Relaxed surfaces of MgNi2O4 (I41/amd)

Miller indices refer to the conventional cell with roughly a = 5.6 Å, c = 8.8 Å. A slab's termination, or an adsorbate's site, needn't be the most stable one. Unless it was free, the lattice is the bulk crystal's, which may come from another functional.

A (001) slab (12 Mg, 24 Ni and 48 O atoms, net moment 24 μB), relaxed in r2SCAN:
84
Lattice="7.925 0 0 0 7.925 0 0 0 27.5524" pbc="T T F"
O 5.891 1.976 8.143
O 0.055 4.064 8.143
O 4.121 0.205 8.181
O 1.825 5.835 8.181
Ni 5.925 0.057 8.353
Mg 0.027 2.004 8.429
Ni 3.972 2.01 8.352
O 2.055 2.167 8.352
O 3.891 3.874 8.352
Ni 1.974 4.031 8.352
Mg 5.92 4.036 8.431
Ni 0.021 5.983 8.352
O 6.082 6.065 8.352
O 7.789 7.901 8.352
Mg 2.973 6.983 9.241
O 3.86 2.138 10.361
O 2.085 3.903 10.361
O 7.818 6.095 10.361
O 6.052 7.87 10.361
Ni 0.028 0.025 10.474
O 0.153 1.878 10.475
Ni 2.006 2.003 10.474
Ni 3.939 4.038 10.474
O 5.792 4.164 10.477
Ni 5.917 6.017 10.474
O 1.918 0.113 10.561
O 4.027 5.928 10.562
Mg 4.968 1.054 11.538
Mg 0.977 4.987 11.538
O 0.107 0.147 12.546
O 1.884 1.924 12.546
O 4.061 4.118 12.547
O 5.838 5.894 12.547
Ni 0.001 2.029 12.642
Ni 5.944 4.012 12.642
Ni 1.989 0.042 12.65
Ni 3.956 6 12.651
O 6.05 2.136 12.751
O 7.82 3.906 12.751
O 2.075 6.086 12.765
O 3.87 7.881 12.765
Mg 2.972 3.021 13.751
Mg 6.936 6.983 13.751
O 7.833 2.123 14.738
O 6.038 3.918 14.738
O 3.858 6.098 14.752
O 2.087 7.868 14.752
Ni 3.964 0.05 14.86
Ni 5.952 2.037 14.852
Ni 7.919 4.004 14.852
Ni 1.981 5.992 14.861
O 5.846 0.155 14.956
O 4.07 1.932 14.956
O 1.876 4.11 14.957
O 0.099 5.886 14.957
Mg 1.006 1.025 15.965
Mg 4.939 5.016 15.965
O 5.88 1.966 16.941
O 0.065 4.076 16.941
Ni 5.969 0.076 17.028
O 4.116 0.201 17.026
Ni 3.99 2.054 17.028
Ni 1.955 3.987 17.029
O 1.83 5.84 17.028
Ni 7.902 5.965 17.029
O 2.09 2.133 17.141
O 3.855 3.908 17.141
O 6.047 6.1 17.141
O 7.822 7.866 17.141
Mg 6.935 3.021 18.262
Mg 3.988 0.073 19.071
Mg 1.956 5.967 19.074
Ni 0.009 0.068 19.15
Ni 1.962 2.021 19.15
O 3.826 2.102 19.151
O 2.119 3.938 19.15
Ni 3.983 4.02 19.15
Ni 5.935 5.973 19.15
O 7.853 6.13 19.15
O 6.017 7.836 19.151
O 0.157 1.873 19.322
O 5.787 4.168 19.322
O 1.928 0.102 19.36
O 4.016 5.939 19.36

A (001) slab (6 Mg, 12 Ni and 24 O atoms, net moment 12 μB), relaxed in r2SCAN with the first 14 atoms held:
42
Lattice="5.6038 0 0 0 5.6038 0 0 0 26.5567" pbc="T T F"
O 1.259 4.203 11.571
O 4.345 4.203 11.571
Ni 0 0 11.678
Ni 0 2.802 11.678
O 1.259 1.401 11.785
O 4.345 1.401 11.785
Mg 2.802 4.203 12.781
O 0 0.142 13.776
O 0 2.66 13.776
Ni 1.401 1.401 13.883
Ni 4.203 1.401 13.883
O 2.802 0.142 13.99
O 2.802 2.66 13.99
Mg 0 4.203 14.986
O 1.63 1.401 7.31
O 3.972 1.401 7.306
Ni 2.801 0.013 7.544
Ni 2.801 2.789 7.544
O 1.56 4.203 7.71
O 4.042 4.203 7.711
Mg 5.601 1.401 8.305
O 5.602 2.935 9.61
O 2.801 2.962 9.556
Ni 1.394 4.203 9.572
Ni 4.208 4.203 9.573
O 2.801 5.443 9.556
O 5.602 5.471 9.61
Mg 2.802 1.401 10.665
O 4.02 1.401 15.92
O 1.509 1.401 16.095
Ni 2.803 2.805 16.092
Ni 2.803 5.6 16.092
O 1.574 4.203 16.214
O 4.1 4.203 16.2
Mg 5.374 1.401 17.235
O 2.948 2.914 18.243
Ni 1.602 4.203 18.242
Ni 4.461 4.203 18.217
O 2.948 5.492 18.243
O 0.338 2.846 18.462
O 0.338 5.559 18.462
Mg 1.827 1.401 18.697
